Relaxed structures: Zr4PtGa

Films of Zr4PtGa with (101) faces were cut to different thicknesses. Each has the bulk's composition, and bare surfaces. The in-plane lattice was held at the bulk's, and all atoms relaxed.

Zr4PtGa (P4/mcc), relaxed in PBEsol (GPAW):
{"group": "P4/mcc", "cell": {"a": 6.638, "c": 5.383}, "sites": [["Ga", "2c", 0.5, 0.5, 0.25], ["Pt", "2a", 0, 0, 0.25], ["Zr", "8m", 0.1554, 0.3413, 0]]}

The (101) surface of Zr4PtGa (P4/mcc), 4.2 Å film, relaxed in r2SCAN (VASP):
12
Lattice="6.7 0 0 0 8.6377 0 0 0 15.8791" pbc="T T F"
Ga 3.265 1.819 6.592
Zr 5.316 3.949 6.599
Zr 2.534 7.699 6.774
Pt 0.036 6.427 7.074
Zr 5.543 0.252 7.31
Zr 2.231 4.371 7.266
Zr 1.157 1.537 8.569
Zr 4.469 6.056 8.613
Pt 6.664 4 8.805
Zr 4.166 2.728 9.105
Zr 1.384 6.478 9.28
Ga 3.435 8.608 9.287

The (101) surface of Zr4PtGa (P4/mcc), 4.2 Å film, relaxed in PBEsol (GPAW):
12
Lattice="6.6381 0 0 0 8.5461 0 0 0 15.8791" pbc="T T F"
Ga 3.228 1.782 6.616
Zr 5.275 3.859 6.617
Zr 2.517 7.592 6.778
Pt 0.038 6.327 7.048
Zr 5.514 0.243 7.321
Zr 2.212 4.328 7.28
Zr 1.124 1.528 8.558
Zr 4.426 5.988 8.6
Pt 6.6 3.989 8.831
Zr 4.121 2.724 9.102
Zr 1.363 6.458 9.263
Ga 3.41 8.535 9.263

The (101) surface of Zr4PtGa (P4/mcc), 6.3 Å film, relaxed in r2SCAN (VASP):
18
Lattice="6.7 0 0 0 8.6377 0 0 0 17.9703" pbc="T T F"
Zr 2.343 7.759 6.62
Ga 3.343 1.739 6.698
Zr 5.516 3.692 6.692
Pt 0.148 6.176 6.856
Zr 5.636 8.624 7.336
Zr 2.291 4.4 7.409
Zr 1.031 1.672 8.618
Zr 4.386 6.046 8.695
Ga 3.347 0.039 8.985
Pt 0.001 4.357 8.985
Zr 4.386 2.669 9.276
Zr 1.031 7.042 9.352
Zr 5.636 0.091 10.634
Zr 2.291 4.315 10.561
Pt 0.148 2.539 11.115
Zr 2.343 0.956 11.35
Zr 5.516 5.023 11.278
Ga 3.343 6.976 11.273

The (101) surface of Zr4PtGa (P4/mcc), 6.3 Å film, relaxed in PBEsol (GPAW):
18
Lattice="6.6381 0 0 0 8.5461 0 0 0 17.9703" pbc="T T F"
Ga 3.294 1.717 6.71
Zr 5.469 3.603 6.716
Zr 2.32 7.641 6.656
Pt 0.13 6.088 6.879
Zr 2.289 4.35 7.432
Zr 5.593 8.532 7.355
Zr 1.008 1.649 8.604
Zr 4.359 5.986 8.692
Ga 3.315 0.038 8.985
Pt 0.01 4.311 8.985
Zr 4.359 2.636 9.278
Zr 1.008 6.973 9.366
Zr 2.289 4.273 10.538
Zr 5.593 0.09 10.615
Pt 0.13 2.535 11.091
Zr 2.32 0.982 11.314
Zr 5.469 5.019 11.254
Ga 3.294 6.906 11.261

The (101) surface of Zr4PtGa (P4/mcc), 8.4 Å film, relaxed in r2SCAN (VASP):
24
Lattice="6.7 0 0 0 8.6377 0 0 0 20.0615" pbc="T T F"
Zr 2.408 7.674 6.627
Zr 5.483 3.644 6.691
Ga 3.303 1.692 6.76
Pt 0.138 6.159 6.849
Zr 5.616 8.587 7.28
Zr 2.252 4.359 7.499
Zr 0.964 1.618 8.584
Zr 4.405 6.041 8.602
Pt 6.666 4.298 8.932
Ga 3.332 0.051 8.979
Zr 4.358 2.692 9.329
Zr 1.045 6.945 9.364
Zr 5.655 0.057 10.697
Zr 2.342 4.311 10.732
Pt 0.034 2.704 11.129
Ga 3.368 6.952 11.083
Zr 2.295 0.962 11.46
Zr 5.736 5.385 11.478
Zr 4.448 2.644 12.563
Zr 1.084 7.053 12.781
Pt 6.562 0.844 13.212
Ga 3.397 5.31 13.301
Zr 1.217 3.358 13.37
Zr 4.292 7.966 13.434

The (101) surface of Zr4PtGa (P4/mcc), 8.4 Å film, relaxed in PBEsol (GPAW):
24
Lattice="6.6381 0 0 0 8.5461 0 0 0 20.0615" pbc="T T F"
Zr 5.455 3.548 6.735
Zr 2.397 7.565 6.667
Ga 3.268 1.676 6.773
Pt 0.138 6.065 6.878
Zr 5.579 8.491 7.311
Zr 2.262 4.306 7.522
Zr 0.953 1.598 8.576
Zr 4.388 5.987 8.614
Ga 3.305 0.056 8.995
Pt 6.615 4.265 8.964
Zr 4.316 2.674 9.34
Zr 1.028 6.877 9.374
Zr 5.61 0.051 10.687
Zr 2.322 4.254 10.722
Pt 0.023 2.664 11.098
Ga 3.333 6.873 11.066
Zr 2.25 0.941 11.447
Zr 5.685 5.33 11.486
Zr 4.376 2.623 12.54
Zr 1.059 6.984 12.75
Pt 6.5 0.863 13.183
Zr 1.183 3.38 13.326
Ga 3.37 5.252 13.289
Zr 4.241 7.909 13.395
